Relaxed structures: Cmcm Ta3N5(110) on P63mc GaN(11-20)

1 cell of Ta3N5(110) on 2 of GaN(11-20), with [1-10] along [1-100]; the film is strained by +0.9% and +0.7% in the plane and −0.5% along its normal. The learned potential PET-MAD placed the film on the substrate, for up to three pairs of terminations. DFT then relaxed up to 6 Å on each side of the interface, with the rest of the substrate held and the rest of the film rigid, and the same atoms of each slab alone.

The strained slab of Cmcm Ta3N5(110) alone (70 N and 42 Ta atoms), relaxed in r2SCAN+rVV10:
112
Lattice="0 5.512 0 -10.3655 0 0 0 0 38.4" pbc="T T F"
N -7.956 0.672 7.295
N -1.215 0.671 7.294
N -4.586 5.506 7.638
Ta -9.768 5.356 7.837
Ta -6.544 4.835 8.016
Ta -2.627 4.835 8.015
N -8.44 3.793 8.197
N -0.731 3.793 8.194
N -5.962 2.881 8.478
N -3.209 2.881 8.477
Ta -7.783 2.124 8.779
Ta -1.389 2.123 8.776
Ta -4.586 1.533 9.033
N -9.769 1.016 9.319
N -6.439 0.346 9.568
N -2.731 0.346 9.568
N -7.947 2.257 10.863
N -1.226 2.259 10.86
N -4.585 1.583 11.113
Ta -9.769 1.203 11.328
Ta -6.572 0.591 11.563
Ta -2.6 0.592 11.562
N -8.41 5.277 11.88
N -0.764 5.278 11.88
N -5.954 4.357 12.185
N -3.222 4.36 12.184
Ta -7.801 3.536 12.469
Ta -1.376 3.532 12.464
Ta -4.585 2.919 12.694
N -9.772 2.537 12.843
N -6.401 1.85 13.099
N -2.763 1.86 13.098
N -7.955 3.652 14.487
N -1.223 3.652 14.483
N -4.588 2.968 14.742
Ta -9.776 2.587 14.891
Ta -6.56 1.969 15.115
Ta -2.616 1.975 15.119
N -8.402 1.132 15.409
N -0.763 1.14 15.424
N -5.953 0.238 15.776
N -3.225 0.237 15.764
Ta -7.801 4.916 16.073
Ta -1.376 4.912 16.068
Ta -4.585 4.299 16.297
N -9.772 3.917 16.446
N -6.401 3.23 16.702
N -2.763 3.24 16.702
N -7.955 5.032 18.091
N -1.223 5.032 18.087
N -4.588 4.349 18.345
Ta -9.776 3.967 18.494
Ta -6.56 3.349 18.718
Ta -2.616 3.355 18.722
N -8.402 2.512 19.012
N -0.763 2.52 19.027
N -5.953 1.618 19.379
N -3.225 1.618 19.368
Ta -7.801 0.784 19.676
Ta -1.376 0.78 19.671
Ta -4.585 0.167 19.901
N -9.772 5.297 20.05
N -6.401 4.61 20.305
N -2.763 4.62 20.305
N -7.955 0.9 21.694
N -1.223 0.9 21.69
N -4.588 0.217 21.948
Ta -9.776 5.348 22.098
Ta -6.56 4.73 22.322
Ta -2.616 4.735 22.326
N -8.402 3.893 22.616
N -0.763 3.9 22.631
N -5.953 2.999 22.983
N -3.225 2.998 22.971
Ta -7.801 2.165 23.279
Ta -1.376 2.16 23.274
Ta -4.585 1.547 23.504
N -9.772 1.165 23.653
N -6.401 0.478 23.909
N -2.763 0.489 23.909
N -7.955 2.281 25.297
N -1.223 2.28 25.294
N -4.588 1.597 25.552
Ta -9.776 1.216 25.701
Ta -6.56 0.598 25.925
Ta -2.616 0.603 25.929
N -8.402 5.273 26.219
N -0.763 5.28 26.234
N -5.945 4.366 26.498
N -3.225 4.369 26.495
Ta -7.785 3.531 26.842
Ta -1.384 3.534 26.843
Ta -4.587 2.921 27.065
N -9.775 2.533 27.281
N -6.405 1.879 27.528
N -2.767 1.883 27.53
N -7.939 3.8 28.829
N -1.238 3.805 28.829
N -4.59 3.121 29.085
Ta -9.771 2.606 29.374
Ta -6.557 2.028 29.636
Ta -2.618 2.03 29.639
N -8.394 1.261 29.918
N -0.778 1.266 29.926
N -5.907 0.37 30.249
N -3.268 0.371 30.244
Ta -7.822 4.818 30.382
Ta -1.355 4.82 30.384
Ta -4.59 4.318 30.554
N -9.77 4.184 30.789
N -6.404 3.478 31.093
N -2.774 3.483 31.095
